Relaxed crystal structures

Ag2CdSiTeSe3 (Pc), relaxed in HSE06:
{"group": "Pn", "cell": {"a": 8.559, "b": 7.191, "c": 7.121, "beta": 89.37}, "sites": [["Ag", "2a", 0.25, 0.3288, 0], ["Ag", "2a", 0.5175, 0.8445, -0.0214], ["Cd", "2a", 0.7814, 0.3196, -0.0127], ["Si", "2a", 0.0184, 0.8225, -0.0409], ["Te", "2a", 0.0116, 0.8089, 0.3112], ["Se", "2a", 0.2944, 0.3259, 0.3664], ["Se", "2a", 0.7426, 0.3235, 0.3612], ["Se", "2a", 0.521, 0.8767, 0.3551]]}

AgMg2InS4 (I-42m), relaxed in HSE06:
{"group": "I-42m", "cell": {"a": 5.804, "c": 11.25}, "sites": [["Ag", "2a", 0, 0, 0], ["Mg", "4d", 0, 0.5, 0.25], ["In", "2b", 0, 0, 0.5], ["S", "8i", 0.2417, 0.2417, 0.3697]]}
